Relaxed structures from a DFT study of these cases:
- the reaction N-H* + Hf(NMe2)4 → N-Hf(NMe2)3* + HNMe2 (Hf(NMe2)4 = tetrakis(dimethylamido)hafnium) at a full inhibitor layer of methanesulfonic acid (bound by MeSO3H + NH2* → CH3SO3* + NH3; 3.4 per nm²), less one molecule per cell, on amorphous Si3N4 with 4.3 NH2 and 4.3 NH per nm²
- tetrakis(dimethylamido)hafnium adsorbed on a full inhibitor layer of methanesulfonic acid (bound by MeSO3H + NH2* → CH3SO3* + NH3; 3.4 per nm²), less one molecule per cell, on amorphous Si3N4 with 4.3 NH2 and 4.3 NH per nm²
- the reaction [CH3O3S]* + Hf(NMe2)4 → NMe2* + [CH3O3S]Hf(NMe2)3 (Hf(NMe2)4 = tetrakis(dimethylamido)hafnium) at a full inhibitor layer of methanesulfonic acid (bound by MeSO3H + NH2* → CH3SO3* + NH3; 3.4 per nm²), less one molecule per cell, on amorphous Si3N4 with 4.3 NH2 and 4.3 NH per nm²
- the reaction [CH3O3S]* + Hf(NMe2)4 → NMe2* + [CH3O3S]Hf(NMe2)3 (Hf(NMe2)4 = tetrakis(dimethylamido)hafnium) at a full inhibitor layer of methanesulfonic acid (bound by MeSO3H + NH2* → CH3SO3* + NH3; 3.4 per nm²) on amorphous Si3N4 with 4.3 NH2 and 4.3 NH per nm²
- the reaction N-H* + Hf(NMe2)4 → N-Hf(NMe2)3* + HNMe2 (Hf(NMe2)4 = tetrakis(dimethylamido)hafnium) at a full inhibitor layer of methanesulfonic acid (bound by MeSO3H + NH2* → CH3SO3* + NH3; 3.4 per nm²) on amorphous Si3N4 with 4.3 NH2 and 4.3 NH per nm²
- tetrakis(dimethylamido)hafnium adsorbed on a full inhibitor layer of methanesulfonic acid (bound by MeSO3H + NH2* → CH3SO3* + NH3; 3.4 per nm²) on amorphous Si3N4 with 4.3 NH2 and 4.3 NH per nm²

They can include metastable forms and reference structures, such as a clean host or a free molecule. Learned potentials proposed many of the starting structures, and made any amorphous part.

A slab (C11H55HfN47O9S3Si31), relaxed in r2SCAN+rVV10 with the first 39 atoms held:
157
Lattice="10.7284 0 0 0.5929 10.8538 0 0 0 30" pbc="T T F"
H 2.188 4.547 6
H 5.754 2.33 6.18
H 10.494 4.261 6.169
H 3.997 7.335 6.398
H 6.981 8.052 6.418
H 3.483 2.948 6.589
H 6.258 10.457 6.727
H 5.228 4.859 6.786
Si 1.007 4.577 6.898
H 1.956 8.568 7.009
H 10.335 1.802 7.178
N 3.734 6.919 7.282
Si 5.192 1.868 7.478
N 3.711 2.662 7.536
N 8.811 6.255 7.483
H 2.967 10.382 7.474
N 5.474 0.144 7.553
H 8.732 0.884 7.606
H 11.187 8.916 7.608
N 0.959 6.191 7.706
Si 7.428 7.49 7.714
N 8.138 0.096 7.828
Si 4.791 5.75 7.882
Si 2.231 7.385 7.867
N 10.335 8.554 8.019
N 1.193 3.546 8.275
Si 10.277 6.88 8.401
N 3.258 10.443 8.433
Si 10.619 2.415 8.501
N 6.178 6.616 8.522
Si 6.697 0.455 8.707
N 6.376 2.136 8.839
Si 2.889 3.427 8.774
Si 9.291 9.658 8.783
Si 8.696 4.95 8.914
N 7.897 8.588 8.904
N 9.094 3.269 8.985
N 3.942 4.813 9.137
N 2.371 7.853 9.543
Si 2.262 0.795 9.615
N 0.539 1.136 9.555
Si 3.487 9.261 9.637
Si 7.498 3.03 9.843
N 9.799 5.96 9.788
N 7.275 4.742 9.891
N 3.07 2.265 10.002
N 4.983 8.636 10.025
Si 6.64 8.921 10.037
Si 6.42 6.197 10.21
N 7.101 10.532 10.35
N 9.639 10.514 10.313
Si 3.931 5.091 10.83
N 3.428 10.565 10.809
Si 10.519 0.261 10.884
Si 1.962 7.069 11.099
N 7.053 7.582 11.08
N 5.014 6.287 11.234
N 2.303 5.338 11.291
N 7.796 2.478 11.463
Si 10.038 5.753 11.451
Si 8.421 10.333 11.519
Si 3.674 2.443 11.618
N 4.645 3.789 11.602
Si 4.691 7.933 11.635
N 0.965 9.688 11.606
N 11.107 7.059 11.739
N 10.527 4.114 11.809
N 3.029 7.995 12.126
N 4.75 1.262 12.233
N 10.489 1.359 12.254
Si 9.428 2.772 12.287
Si 1.443 4.224 12.319
Si 4.39 10.701 12.26
Si 10.653 8.574 12.432
N 8.972 8.856 12.371
H 5.049 4.029 12.507
N 8.748 6.031 12.547
Si 7.949 7.506 12.489
Si 6.464 1.784 12.565
N 2.224 2.696 12.587
N 5.267 9.26 12.609
Si 2.142 9.352 12.831
N 7.359 0.366 12.886
Si 1.275 1.367 13.177
H 8.494 5.278 13.185
N 2.937 10.826 13.311
H 5.538 9.128 13.574
H 7.585 0.013 13.804
N 6.207 2.882 13.831
N 9.044 3.257 13.891
O 1.293 4.886 13.886
O 7.026 7.593 13.907
N 0.887 8.772 13.868
H 6.881 3.558 14.157
O 3.655 5.523 14.182
H 9.808 3.7 14.387
H 8.613 2.582 14.511
H 5.448 2.741 14.479
H 1.055 8.024 14.534
H 5.389 0.089 14.761
O 0.866 1.771 14.752
S 2.41 5.385 14.882
H 9.608 6.88 15.016
O 9.568 0.474 15.334
O 7.149 5.632 15.367
S 7.299 7.054 15.357
H 2.894 3.178 15.495
H 9.121 8.548 15.514
O 1.849 6.518 15.563
C 8.976 7.479 15.672
H 4.84 9.938 15.675
C 5.456 10.842 15.726
H 4.166 0.847 15.781
S 10.699 1.151 15.9
H 1.851 10.05 15.883
C 2.545 4.06 16.029
H 7.161 1.385 16.126
O 6.437 7.84 16.205
H 1.576 3.874 16.489
H 4.07 7.864 16.636
C 1.651 10.824 16.621
H 9.149 7.228 16.716
O 10.475 2.228 16.817
H 3.278 4.383 16.769
N 6.361 10.805 16.841
H 1.971 0.474 16.934
C 6.492 1.196 16.978
H 5.804 2.058 17.047
H 1.128 10.408 17.481
C 3.789 7.652 17.668
H 3.728 6.555 17.766
H 2.765 8.029 17.821
H 7.101 1.191 17.884
H 10.283 8.608 18.024
H 9.345 10.113 18.055
Hf 6.445 9.277 18.226
N 4.717 8.226 18.614
C 9.5 9.161 18.576
N 8.265 8.417 18.66
H 9.155 6.493 18.837
H 4.186 0.642 19.097
H 7.488 6.624 19.421
C 8.439 7.159 19.351
H 9.92 9.385 19.569
N 6.44 10.474 19.879
C 4.8 0.614 20.002
C 4.257 7.983 19.968
H 3.254 8.409 20.139
H 5.211 1.624 20.156
H 4.184 6.905 20.182
H 8.825 7.298 20.373
H 4.937 8.427 20.697
H 4.132 0.403 20.852
H 8.028 9.671 20.979
C 7.251 10.431 21.072
H 7.146 0.545 21.269
H 6.651 10.193 21.966

A slab (C11H55HfN47O9S3Si31), relaxed in r2SCAN+rVV10 with the first 39 atoms held:
157
Lattice="10.7284 0 0 0.5929 10.8538 0 0 0 30" pbc="T T F"
H 2.188 4.547 6
H 5.754 2.33 6.18
H 10.494 4.261 6.169
H 3.997 7.335 6.398
H 6.981 8.052 6.418
H 3.483 2.948 6.589
H 6.258 10.457 6.727
H 5.228 4.859 6.786
Si 1.007 4.577 6.898
H 1.956 8.568 7.009
H 10.335 1.802 7.178
N 3.734 6.919 7.282
Si 5.192 1.868 7.478
N 3.711 2.662 7.536
N 8.811 6.255 7.483
H 2.967 10.382 7.474
N 5.474 0.144 7.553
H 8.732 0.884 7.606
H 11.187 8.916 7.608
N 0.959 6.191 7.706
Si 7.428 7.49 7.714
N 8.138 0.096 7.828
Si 4.791 5.75 7.882
Si 2.231 7.385 7.867
N 10.335 8.554 8.019
N 1.193 3.546 8.275
Si 10.277 6.88 8.401
N 3.258 10.443 8.433
Si 10.619 2.415 8.501
N 6.178 6.616 8.522
Si 6.697 0.455 8.707
N 6.376 2.136 8.839
Si 2.889 3.427 8.774
Si 9.291 9.658 8.783
Si 8.696 4.95 8.914
N 7.897 8.588 8.904
N 9.094 3.269 8.985
N 3.942 4.813 9.137
N 2.371 7.853 9.543
Si 2.262 0.796 9.615
N 0.54 1.135 9.555
Si 3.483 9.262 9.639
Si 7.497 3.029 9.844
N 9.801 5.959 9.786
N 7.274 4.742 9.891
N 3.076 2.264 9.999
N 4.98 8.64 10.034
Si 6.638 8.921 10.036
Si 6.419 6.196 10.209
N 7.101 10.531 10.349
N 9.641 10.512 10.312
Si 3.933 5.091 10.829
N 3.423 10.566 10.812
Si 10.52 0.26 10.885
Si 1.963 7.071 11.102
N 7.048 7.583 11.079
N 5.013 6.288 11.236
N 2.306 5.34 11.293
Si 10.042 5.752 11.448
N 7.792 2.475 11.463
Si 8.422 10.327 11.516
Si 3.681 2.441 11.615
N 4.653 3.789 11.604
Si 4.693 7.934 11.642
N 0.964 9.687 11.61
N 11.11 7.057 11.743
N 10.53 4.111 11.802
N 3.029 7.995 12.134
N 4.749 1.257 12.236
N 10.49 1.36 12.252
Si 9.425 2.772 12.284
Si 1.444 4.221 12.312
Si 4.385 10.699 12.263
Si 10.651 8.572 12.434
N 8.97 8.848 12.367
H 5.039 4.051 12.508
N 8.747 6.024 12.536
Si 7.949 7.499 12.484
Si 6.465 1.772 12.573
N 2.23 2.697 12.577
N 5.265 9.262 12.625
Si 2.137 9.353 12.84
N 7.365 0.359 12.883
Si 1.276 1.375 13.171
H 8.478 5.261 13.156
N 2.933 10.83 13.317
H 5.518 9.123 13.595
H 7.607 0.02 13.802
N 6.217 2.805 13.892
N 9.033 3.272 13.875
O 1.29 4.875 13.884
O 7.027 7.577 13.906
N 0.878 8.778 13.875
H 6.815 3.565 14.176
O 3.651 5.504 14.198
H 5.347 2.782 14.398
H 9.791 3.716 14.379
H 8.567 2.625 14.499
H 1.041 8.03 14.542
O 0.876 1.825 14.734
S 2.393 5.388 14.882
H 9.552 6.731 14.998
O 7.096 5.452 15.122
O 9.553 0.574 15.319
S 7.237 6.865 15.29
O 1.829 6.535 15.536
H 2.883 3.203 15.569
C 8.904 7.249 15.705
H 9.043 8.329 15.665
H 7.804 10.287 15.847
S 10.688 1.242 15.884
H 1.779 10.107 15.91
C 2.509 4.095 16.067
O 6.323 7.544 16.179
H 1.528 3.909 16.502
C 1.035 0.062 16.624
H 9.056 6.873 16.717
H 6.229 10.302 16.663
O 10.474 2.337 16.784
H 3.211 4.45 16.821
C 7.304 10.431 16.821
H 1.972 0.554 16.877
H 4.166 7.024 16.899
H 6.895 0.625 17.105
H 3.107 8.412 17.095
H 9.837 9.521 17.284
H 7.165 4.254 17.513
H 1.131 10.552 17.521
C 3.669 7.641 17.646
H 5.693 5.189 17.789
N 7.784 9.507 17.823
C 9.175 9.723 18.142
C 6.646 4.896 18.24
H 2.917 7.02 18.158
H 9.317 5.117 18.396
H 9.368 10.764 18.45
N 7.428 6.064 18.589
Hf 6.657 7.977 18.62
N 4.612 8.216 18.576
H 9.483 9.073 18.967
H 6.424 4.276 19.123
C 8.718 5.689 19.124
H 3.334 9.812 19.124
H 9.291 6.575 19.414
C 3.91 8.991 19.581
H 8.624 5.054 20.019
H 3.192 8.374 20.144
H 4.607 9.429 20.297
H 7.552 10.447 20.346
N 7.082 8.417 20.566
C 7.429 9.701 21.131
H 6.647 6.457 21.186
C 6.921 7.425 21.61
H 8.367 9.648 21.706
H 6.655 10.063 21.828
H 7.849 7.289 22.188
H 6.136 7.714 22.325

A slab (C3H31N43O9S3Si31), relaxed in r2SCAN+rVV10 with the first 39 atoms held:
120
Lattice="10.7284 0 0 0.5929 10.8538 0 0 0 25" pbc="T T F"
H 2.188 4.547 6
H 5.754 2.33 6.18
H 10.494 4.261 6.169
H 3.997 7.335 6.398
H 6.981 8.052 6.418
H 3.483 2.948 6.589
H 6.258 10.457 6.727
H 5.228 4.859 6.786
Si 1.007 4.577 6.898
H 1.956 8.568 7.009
H 10.335 1.802 7.179
N 3.734 6.919 7.282
Si 5.192 1.868 7.478
N 3.711 2.662 7.536
N 8.811 6.255 7.483
H 2.967 10.382 7.474
N 5.474 0.144 7.553
H 8.732 0.884 7.606
H 11.187 8.916 7.608
N 0.959 6.191 7.706
Si 7.428 7.49 7.714
N 8.138 0.096 7.828
Si 4.791 5.75 7.882
Si 2.231 7.385 7.867
N 10.335 8.554 8.019
N 1.193 3.546 8.275
Si 10.277 6.88 8.401
N 3.258 10.443 8.433
Si 10.619 2.415 8.501
N 6.178 6.616 8.522
Si 6.697 0.455 8.707
N 6.376 2.136 8.839
Si 2.889 3.427 8.774
Si 9.291 9.658 8.783
Si 8.696 4.95 8.914
N 7.897 8.588 8.904
N 9.094 3.269 8.985
N 3.942 4.813 9.137
N 2.371 7.853 9.543
Si 2.26 0.795 9.615
N 0.538 1.135 9.555
Si 3.485 9.261 9.638
Si 7.497 3.03 9.845
N 9.801 5.958 9.788
N 7.274 4.742 9.89
N 3.07 2.266 10.004
N 4.981 8.639 10.032
Si 6.639 8.92 10.037
Si 6.42 6.197 10.209
N 7.1 10.532 10.349
N 9.639 10.512 10.313
Si 3.933 5.091 10.828
N 3.424 10.566 10.81
Si 10.517 0.261 10.884
Si 1.963 7.069 11.099
N 7.051 7.582 11.077
N 5.013 6.288 11.233
N 2.305 5.338 11.287
N 7.793 2.476 11.463
Si 10.039 5.755 11.453
Si 8.419 10.329 11.519
Si 3.675 2.444 11.619
N 4.652 3.788 11.601
Si 4.695 7.934 11.64
N 0.961 9.689 11.613
N 11.109 7.061 11.735
N 10.532 4.118 11.819
N 3.029 7.992 12.131
N 4.744 1.261 12.241
N 10.487 1.362 12.25
Si 9.425 2.775 12.288
Si 1.447 4.23 12.322
Si 4.383 10.701 12.262
Si 10.648 8.572 12.432
N 8.967 8.852 12.37
H 5.03 4.056 12.506
N 8.753 6.033 12.549
Si 7.943 7.501 12.491
Si 6.462 1.78 12.574
N 2.225 2.7 12.591
N 5.262 9.266 12.619
Si 2.138 9.349 12.835
N 7.361 0.365 12.885
Si 1.27 1.37 13.172
H 8.492 5.283 13.187
N 2.93 10.828 13.315
H 5.523 9.123 13.587
H 7.607 0.025 13.802
N 6.216 2.817 13.89
N 9.032 3.262 13.882
O 1.335 4.915 13.888
O 6.997 7.577 13.882
N 0.881 8.766 13.872
O 3.741 5.397 14.115
H 6.818 3.576 14.173
H 5.335 2.818 14.376
H 9.778 3.723 14.387
H 8.569 2.613 14.504
H 1.058 8.006 14.521
O 0.854 1.782 14.745
S 2.505 5.367 14.845
O 7.155 5.518 15.204
H 9.502 6.981 15.168
O 9.51 0.559 15.342
S 7.151 6.948 15.322
H 2.871 3.151 15.504
O 2.049 6.551 15.515
H 8.838 8.562 15.709
C 8.768 7.479 15.801
H 1.744 10.043 15.847
S 10.673 1.192 15.893
C 2.578 4.062 16.022
O 6.171 7.593 16.135
H 1.604 3.937 16.491
C 1.583 10.816 16.595
H 3.332 4.362 16.749
O 10.503 2.27 16.822
H 8.9 7.17 16.837
H 1.923 0.429 16.903
H 1.051 10.415 17.456

A slab (C3H31N43O9S3Si31), relaxed in r2SCAN+rVV10 with the first 39 atoms held:
120
Lattice="10.7284 0 0 0.5929 10.8538 0 0 0 25" pbc="T T F"
H 2.188 4.547 6
H 5.754 2.33 6.18
H 10.494 4.261 6.169
H 3.997 7.335 6.398
H 6.981 8.052 6.418
H 3.483 2.948 6.589
H 6.258 10.457 6.727
H 5.228 4.859 6.786
Si 1.007 4.577 6.898
H 1.956 8.568 7.009
H 10.335 1.802 7.179
N 3.734 6.919 7.282
Si 5.192 1.868 7.478
N 3.711 2.662 7.536
N 8.811 6.255 7.483
H 2.967 10.382 7.474
N 5.474 0.144 7.553
H 8.732 0.884 7.606
H 11.187 8.916 7.608
N 0.959 6.191 7.706
Si 7.428 7.49 7.714
N 8.138 0.096 7.828
Si 4.791 5.75 7.882
Si 2.231 7.385 7.867
N 10.335 8.554 8.019
N 1.193 3.546 8.275
Si 10.277 6.88 8.401
N 3.258 10.443 8.433
Si 10.619 2.415 8.501
N 6.178 6.616 8.522
Si 6.697 0.455 8.707
N 6.376 2.136 8.839
Si 2.889 3.427 8.774
Si 9.291 9.658 8.783
Si 8.696 4.95 8.914
N 7.897 8.588 8.904
N 9.094 3.269 8.985
N 3.942 4.813 9.137
N 2.371 7.853 9.543
Si 2.26 0.795 9.615
N 0.538 1.135 9.555
Si 3.485 9.261 9.637
Si 7.497 3.03 9.845
N 9.801 5.958 9.787
N 7.274 4.742 9.89
N 3.07 2.265 10.003
N 4.98 8.637 10.031
Si 6.638 8.92 10.037
Si 6.421 6.198 10.209
N 7.1 10.532 10.35
N 9.637 10.51 10.313
Si 3.934 5.091 10.828
N 3.424 10.565 10.81
Si 10.516 0.261 10.884
Si 1.964 7.069 11.099
N 7.052 7.582 11.077
N 5.014 6.288 11.233
N 2.306 5.338 11.288
N 7.794 2.48 11.465
Si 10.04 5.755 11.452
Si 8.418 10.326 11.52
Si 3.674 2.443 11.619
N 4.652 3.787 11.602
Si 4.694 7.934 11.64
N 0.961 9.69 11.613
N 11.11 7.06 11.735
N 10.533 4.118 11.817
N 3.029 7.992 12.131
N 4.744 1.261 12.241
N 10.485 1.362 12.25
Si 9.424 2.778 12.287
Si 1.448 4.23 12.321
Si 4.383 10.701 12.262
Si 10.649 8.57 12.431
N 8.969 8.85 12.37
H 5.026 4.056 12.508
N 8.753 6.031 12.547
Si 7.944 7.499 12.491
Si 6.461 1.778 12.571
N 2.224 2.699 12.59
N 5.261 9.266 12.618
Si 2.138 9.349 12.836
N 7.349 0.355 12.884
Si 1.269 1.37 13.171
H 8.499 5.281 13.189
N 2.929 10.829 13.314
H 5.543 9.129 13.58
H 7.65 0.059 13.801
N 6.221 2.815 13.89
N 9.034 3.273 13.88
O 1.332 4.913 13.888
O 6.998 7.576 13.881
N 0.881 8.765 13.872
O 3.739 5.386 14.121
H 6.81 3.59 14.156
H 5.345 2.808 14.385
H 9.787 3.72 14.387
H 8.552 2.638 14.503
H 1.06 8.005 14.52
O 0.85 1.783 14.743
S 2.5 5.364 14.847
O 7.156 5.517 15.202
H 9.502 6.981 15.168
O 9.507 0.556 15.333
S 7.151 6.947 15.322
H 2.856 3.15 15.52
O 2.047 6.553 15.511
H 8.836 8.561 15.711
C 8.767 7.478 15.802
H 1.741 10.045 15.848
S 10.666 1.192 15.888
C 2.563 4.065 16.031
O 6.17 7.591 16.134
H 1.585 3.945 16.493
C 1.578 10.82 16.593
O 10.49 2.269 16.815
H 3.312 4.366 16.762
H 8.899 7.168 16.838
H 1.917 0.436 16.899
H 1.048 10.421 17.457

A slab (C11H55HfN47O9S3Si31), relaxed in r2SCAN+rVV10 with the first 39 atoms held:
157
Lattice="10.7284 0 0 0.5929 10.8538 0 0 0 30" pbc="T T F"
H 2.188 4.547 6
H 5.754 2.33 6.18
H 10.494 4.261 6.169
H 3.997 7.335 6.398
H 6.981 8.052 6.417
H 3.483 2.948 6.589
H 6.258 10.457 6.727
H 5.228 4.859 6.786
Si 1.007 4.577 6.898
H 1.956 8.568 7.009
H 10.335 1.802 7.178
N 3.734 6.919 7.282
Si 5.192 1.868 7.478
N 3.711 2.662 7.536
N 8.811 6.255 7.483
H 2.967 10.382 7.474
N 5.474 0.144 7.553
H 8.732 0.884 7.606
H 11.187 8.916 7.608
N 0.959 6.191 7.706
Si 7.428 7.49 7.714
N 8.138 0.096 7.828
Si 4.791 5.75 7.882
Si 2.231 7.385 7.867
N 10.335 8.554 8.019
N 1.193 3.546 8.275
Si 10.277 6.88 8.401
N 3.258 10.443 8.433
Si 10.619 2.415 8.501
N 6.178 6.616 8.522
Si 6.697 0.455 8.707
N 6.376 2.136 8.839
Si 2.889 3.427 8.774
Si 9.291 9.658 8.783
Si 8.696 4.95 8.914
N 7.897 8.588 8.904
N 9.094 3.269 8.985
N 3.942 4.813 9.137
N 2.371 7.853 9.543
Si 2.273 0.806 9.619
N 0.55 1.155 9.567
Si 3.475 9.265 9.643
N 9.811 5.953 9.771
Si 7.491 3.027 9.869
N 7.277 4.751 9.901
N 3.088 2.281 10.025
N 4.973 8.632 9.973
Si 6.616 8.948 9.995
Si 6.4 6.199 10.204
N 7.086 10.54 10.319
N 9.631 10.548 10.298
Si 3.945 5.062 10.829
N 3.421 10.578 10.818
Si 10.512 0.27 10.875
Si 2.017 7.065 11.098
N 6.928 7.635 11.121
N 4.995 6.277 11.217
N 2.336 5.328 11.321
Si 10.079 5.743 11.416
N 7.789 2.507 11.512
Si 8.409 10.354 11.52
Si 4.781 7.95 11.618
N 0.971 9.691 11.575
Si 3.68 2.438 11.662
N 4.663 3.786 11.669
N 0.426 7.034 11.716
N 10.549 4.11 11.794
N 3.08 8.027 12.097
N 9 8.8 12.228
N 4.727 1.256 12.314
N 10.474 1.354 12.271
Si 9.427 2.778 12.274
Si 1.451 4.223 12.331
Si 10.66 8.554 12.349
Si 4.349 10.7 12.289
Si 7.973 7.499 12.433
N 8.76 6.019 12.464
N 2.204 2.688 12.607
H 4.989 4.138 12.566
Si 6.501 1.633 12.655
N 5.218 9.276 12.669
Si 2.138 9.336 12.807
N 7.343 0.24 12.919
H 8.311 5.217 12.896
H 6.164 9.51 12.953
Si 1.249 1.365 13.187
N 2.884 10.822 13.332
N 0.853 8.732 13.818
N 9.082 3.286 13.885
O 1.316 4.927 13.898
O 7.169 7.618 13.915
O 6.395 5.322 14.084
N 6.357 2.513 14.21
H 7.015 3.297 14.216
H 5.446 2.953 14.329
H 9.831 3.842 14.278
H 1.069 7.922 14.387
H 8.889 2.541 14.542
H 7.951 10.77 14.614
O 3.6 4.487 14.706
O 0.795 1.759 14.794
O 2.659 6.758 14.843
S 2.465 5.34 14.902
H 9.115 6.058 14.875
S 6.799 6.44 14.892
H 5.681 10.842 14.945
H 4.051 1.689 15.014
H 6.186 9.172 15.131
H 8.837 8.886 15.453
H 0.776 9.868 15.496
C 8.348 6.062 15.647
C 6.263 10.163 15.561
N 7.664 10.632 15.621
O 5.9 6.964 15.868
O 9.429 1.35 16
C 3.719 1.749 16.048
S 0.149 1.277 16.117
H 2.956 2.524 16.094
H 8.226 5.061 16.077
C 8.516 9.596 16.219
H 3.239 0.792 16.296
H 2.296 10.409 16.264
C 1.21 10.462 16.306
C 1.671 4.999 16.435
H 8.548 6.81 16.41
H 1.433 3.943 16.53
H 0.769 5.607 16.485
H 5.833 10.131 16.563
Hf 6.777 1.768 16.708
H 9.392 10.042 16.675
N 4.794 2.035 16.972
H 7.957 9.068 16.993
O 0.733 2.044 17.179
H 2.372 5.307 17.209
H 0.846 10.163 17.289
N 7.609 3.546 17.408
H 5.686 4.451 17.375
H 9.657 3.152 17.755
C 6.619 4.487 17.937
H 6.99 5.518 17.88
H 9.182 4.836 17.991
C 8.855 3.789 18.109
H 3.715 3.352 18.229
C 4.234 2.385 18.267
N 7.012 0.698 18.444
H 3.493 1.638 18.587
H 5.667 10.752 18.613
H 9.041 1.242 18.663
H 5.011 2.443 19.03
H 6.403 4.293 19
H 6.961 9.62 19.044
C 8.285 0.61 19.13
H 9.263 10.429 19.134
C 6.648 10.676 19.083
H 8.741 3.629 19.193
H 5.936 0.074 20.149
H 8.199 0.918 20.184

A slab (C9H48HfN46O9S3Si31), relaxed in r2SCAN+rVV10 with the first 39 atoms held:
147
Lattice="10.7284 0 0 0.5929 10.8538 0 0 0 30" pbc="T T F"
H 2.188 4.547 6
H 5.754 2.33 6.18
H 10.494 4.261 6.169
H 3.997 7.335 6.398
H 6.981 8.052 6.417
H 3.483 2.948 6.589
H 6.258 10.457 6.727
H 5.228 4.859 6.786
Si 1.007 4.577 6.898
H 1.956 8.568 7.009
H 10.335 1.802 7.178
N 3.734 6.919 7.282
Si 5.192 1.868 7.478
N 3.711 2.662 7.536
N 8.811 6.255 7.483
H 2.967 10.382 7.474
N 5.474 0.144 7.553
H 8.732 0.884 7.606
H 11.187 8.916 7.608
N 0.959 6.191 7.706
Si 7.428 7.49 7.714
N 8.138 0.096 7.828
Si 4.791 5.75 7.882
Si 2.231 7.385 7.867
N 10.335 8.554 8.019
N 1.193 3.546 8.275
Si 10.277 6.88 8.401
N 3.258 10.443 8.433
Si 10.619 2.415 8.501
N 6.178 6.616 8.522
Si 6.697 0.455 8.707
N 6.376 2.136 8.839
Si 2.889 3.427 8.774
Si 9.291 9.658 8.783
Si 8.696 4.95 8.914
N 7.897 8.588 8.904
N 9.094 3.269 8.985
N 3.942 4.813 9.137
N 2.371 7.853 9.543
Si 2.258 0.79 9.617
N 0.534 1.133 9.555
Si 3.492 9.257 9.631
Si 7.498 3.029 9.834
N 9.811 5.955 9.776
N 7.28 4.744 9.899
N 3.069 2.267 9.998
N 4.99 8.638 10.012
Si 6.648 8.931 10.047
Si 6.421 6.201 10.209
N 9.613 10.512 10.335
N 7.101 10.54 10.361
Si 3.942 5.08 10.825
N 3.421 10.553 10.806
Si 10.499 0.254 10.874
Si 1.985 7.066 11.098
N 7.031 7.587 11.103
N 5.005 6.288 11.214
N 2.323 5.335 11.309
N 7.794 2.46 11.448
Si 10.066 5.756 11.43
Si 3.678 2.447 11.607
N 4.672 3.787 11.623
Si 4.717 7.935 11.621
N 0.964 9.688 11.595
Si 8.405 10.343 11.599
N 0.404 7.055 11.729
N 10.542 4.108 11.781
N 3.05 7.992 12.123
N 4.737 1.25 12.175
N 10.472 1.36 12.247
Si 9.42 2.777 12.256
Si 1.445 4.222 12.316
Si 4.388 10.695 12.254
Si 10.661 8.565 12.417
N 8.985 8.828 12.368
Si 6.465 1.667 12.485
H 4.982 4.126 12.53
N 8.793 6.033 12.524
Si 7.965 7.493 12.499
N 2.221 2.694 12.567
N 5.276 9.265 12.601
Si 2.151 9.351 12.807
N 7.323 0.313 12.997
H 8.395 5.213 12.972
Si 1.27 1.37 13.129
N 2.92 10.838 13.29
H 5.604 9.167 13.552
N 9.038 3.362 13.829
O 6.382 5.249 13.83
O 1.287 4.878 13.905
N 0.904 8.77 13.852
N 6.257 2.531 13.987
O 7.124 7.54 13.992
H 6.797 3.383 14.086
H 5.294 2.785 14.176
H 9.813 3.854 14.256
O 3.703 4.792 14.3
H 8.611 2.78 14.536
H 1.093 7.997 14.481
O 0.843 1.805 14.715
S 6.671 6.265 14.805
S 2.473 5.255 14.877
H 8.989 5.881 15.094
O 9.394 0.789 15.163
O 2.333 6.637 15.229
H 9.888 9.38 15.203
H 4.039 9.569 15.215
Hf 6.988 0.527 15.259
H 3.112 1.112 15.397
N 4.975 0.151 15.536
H 5.635 8.902 15.606
C 8.104 5.757 15.714
O 5.661 6.661 15.73
H 9.087 7.918 15.704
S 10.568 1.341 15.805
H 4.452 2.189 15.795
C 4.952 9.72 15.807
C 4.055 1.189 15.949
H 7.957 4.704 15.944
H 1.429 10.088 15.88
C 9.315 8.94 16.012
H 2.224 3.251 16.066
H 5.951 3.611 16.222
C 2.133 4.303 16.313
N 8.131 9.708 16.306
C 0.697 0.039 16.604
H 8.164 6.343 16.626
O 10.396 2.446 16.694
H 1.134 4.529 16.676
N 7.163 1.96 16.786
H 9.974 8.859 16.894
H 4.652 9.634 16.865
H 1.648 0.428 16.962
H 3.823 1.106 17.027
H 2.89 4.602 17.039
C 6.387 3.14 17.105
H 7.065 8.24 17.423
H 0.663 10.569 17.433
C 7.496 9.247 17.523
H 7.003 3.895 17.619
H 5.559 2.915 17.799
H 6.69 9.919 17.82
H 8.423 0.65 17.87
C 7.803 1.533 18.025
H 8.443 2.328 18.434
H 8.223 9.214 18.351
H 7.059 1.282 18.8
